Relaxed surfaces of Zn3O3Ga8N8FH (Cmc21)

Miller indices refer to the conventional cell with roughly a = 3.2 Å, b = 65.7 Å, c = 5.2 Å. A slab's termination, or an adsorbate's site, needn't be the most stable one. Unless it was free, the lattice is the bulk crystal's, which may come from another functional.

A (010) slab (2 F, 16 Ga, 2 H, 16 N, 6 O and 6 Zn atoms), relaxed in r2SCAN+rVV10:
48
Lattice="3.1744 0 0 0 5.1613 0 0 0 45.6584" pbc="T T F"
F 0 0.818 6.896
H 0 2.891 7.552
Ga 0 0.053 8.49
N 0 3.277 8.503
N 1.587 0.663 9.417
Ga 1.587 2.592 9.385
Ga 1.587 0.028 11.241
N 1.587 3.241 11.22
Ga 0 2.607 12.147
N 0 0.661 12.157
Ga 0 0.03 13.989
N 0 3.242 13.987
N 1.587 0.661 14.9
Ga 1.587 2.604 14.903
Ga 1.587 0.031 16.745
N 1.587 3.245 16.753
N 0 0.661 17.629
Ga 0 2.569 17.618
O 0 3.143 19.448
Zn 0 0.004 19.474
O 1.587 0.551 20.518
Zn 1.587 2.517 20.459
O 1.587 3.128 22.308
Zn 1.587 5.098 22.364
Zn 0 2.517 23.295
O 0 0.548 23.35
O 0 3.131 25.141
Zn 0 5.098 25.199
O 1.587 0.563 26.21
Zn 1.587 2.585 26.184
N 1.587 3.241 28.029
Ga 1.587 5.15 28.04
N 0 0.664 28.905
Ga 0 2.611 28.914
Ga 0 0.024 30.756
N 0 3.241 30.759
N 1.587 0.662 31.672
Ga 1.587 2.611 31.669
Ga 1.587 0.027 33.511
N 1.587 3.242 33.502
N 0 0.66 34.439
Ga 0 2.609 34.417
N 0 3.244 36.242
Ga 0 0.011 36.274
N 1.587 0.696 37.156
Ga 1.587 2.633 37.168
H 1.587 0.311 38.106
F 1.587 3.399 38.762

A (010) slab (4 F, 32 Ga, 4 H, 32 N, 12 O and 12 Zn atoms), relaxed in r2SCAN+rVV10 with the first 52 atoms held:
96
Lattice="3.1744 0 0 0 5.1613 0 0 0 78.5121" pbc="T T F"
O 1.587 3.124 22.313
Zn 1.587 5.092 22.366
O 0 0.544 23.345
Zn 0 2.511 23.292
O 0 3.129 25.134
Zn 0 5.093 25.192
O 1.587 0.559 26.193
Zn 1.587 2.579 26.17
N 1.587 3.243 28.011
Ga 1.587 5.148 28.017
N 0 0.665 28.868
Ga 0 2.611 28.883
Ga 0 0.024 30.71
N 0 3.243 30.719
N 1.587 0.664 31.612
Ga 1.587 2.61 31.616
Ga 1.587 0.027 33.443
N 1.587 3.244 33.441
Ga 0 2.607 34.341
N 0 0.662 34.356
Ga 0 0.014 36.19
N 0 3.249 36.164
N 1.587 0.695 37.042
Ga 1.587 2.617 37.056
H 1.587 0.406 38.028
F 1.587 3.331 38.688
F 1.587 0.751 39.824
H 1.587 2.986 40.484
Ga 1.587 0.037 41.456
N 1.587 3.276 41.47
N 0 0.668 42.348
Ga 0 2.595 42.322
Ga 0 0.027 44.171
N 0 3.242 44.156
N 1.587 0.664 45.071
Ga 1.587 2.608 45.069
Ga 1.587 0.029 46.896
N 1.587 3.245 46.9
N 0 0.663 47.793
Ga 0 2.604 47.802
Ga 0 0.03 49.629
N 0 3.246 49.644
N 1.587 0.662 50.502
Ga 1.587 2.568 50.495
O 1.587 3.139 52.319
Zn 1.587 5.16 52.342
Zn 0 2.512 53.32
O 0 0.548 53.378
O 0 3.124 55.167
Zn 0 5.092 55.22
Zn 1.587 2.511 56.146
O 1.587 0.544 56.199
F 0 0.818 6.901
H 0 2.892 7.558
Ga 0 0.053 8.495
N 0 3.278 8.509
N 1.587 0.663 9.421
Ga 1.587 2.592 9.39
Ga 1.587 0.027 11.245
N 1.587 3.24 11.225
N 0 0.66 12.161
Ga 0 2.605 12.152
Ga 0 0.028 13.993
N 0 3.241 13.991
N 1.587 0.659 14.903
Ga 1.587 2.602 14.907
Ga 1.587 0.029 16.747
N 1.587 3.243 16.757
N 0 0.659 17.631
Ga 0 2.567 17.622
Zn 0 0.002 19.476
O 0 3.141 19.452
O 1.587 0.548 20.52
Zn 1.587 2.514 20.462
O 1.587 3.128 57.993
Zn 1.587 5.095 58.05
Zn 0 2.582 59.036
O 0 0.561 59.06
N 0 3.239 60.881
Ga 0 5.148 60.89
N 1.587 0.662 61.755
Ga 1.587 2.609 61.765
Ga 1.587 0.022 63.605
N 1.587 3.24 63.609
N 0 0.66 64.521
Ga 0 2.609 64.519
Ga 0 0.025 66.36
N 0 3.24 66.351
N 1.587 0.659 67.287
Ga 1.587 2.608 67.267
Ga 1.587 0.011 69.122
N 1.587 3.244 69.091
N 0 0.697 70.003
Ga 0 2.634 70.017
H 0 0.311 70.954
F 0 3.399 71.611
